Relaxed point defects in Zr6Cu16Al7 (Fm-3m)

Each is one defect in a periodic cell, named by the atoms that it adds and removes. Nearby atoms may have rearranged, and its site needn't be the most stable one. Unless it was free, the lattice is the bulk crystal's, which may come from another functional.

One interstitial H atom (Al7Cu16HZr6), relaxed in r2SCAN with the lattice free:
30
Lattice="5.9321 0 -5.9321 -5.9321 -5.9321 0 0 5.9321 -5.9321" pbc="T T T"
Cu 2.065 2.063 -9.864
Cu 3.927 3.924 -9.864
Zr 0.03 0.028 -9.43
Cu 3.927 2.063 -8.002
Cu 2.065 3.924 -8.002
Cu -1.386 -1.388 -7.383
Cu 1.446 -1.388 -7.383
Cu -1.386 1.444 -7.383
Cu 1.446 1.444 -7.383
Zr 0.03 -3.436 -5.967
Al -2.936 -2.938 -5.967
Zr -3.433 0.028 -5.967
Al 0.03 0.028 -5.967
Zr 3.493 0.028 -5.967
Zr 0.03 3.491 -5.967
Cu -1.386 -1.388 -4.551
Cu 1.446 -1.388 -4.551
Cu -1.386 1.444 -4.551
Cu 1.446 1.444 -4.551
Cu -2.006 -3.869 -3.932
Cu -3.867 -2.008 -3.932
Al -2.936 -5.905 -3.001
Al -5.902 -2.938 -3.001
Al 0.03 -2.938 -3.001
Al -2.936 0.028 -3.001
Zr 0.03 0.028 -2.504
Cu -3.867 -3.869 -2.07
Cu -2.006 -2.008 -2.07
H -5.902 -5.905 -0.035
Al -2.936 -2.938 -0.035
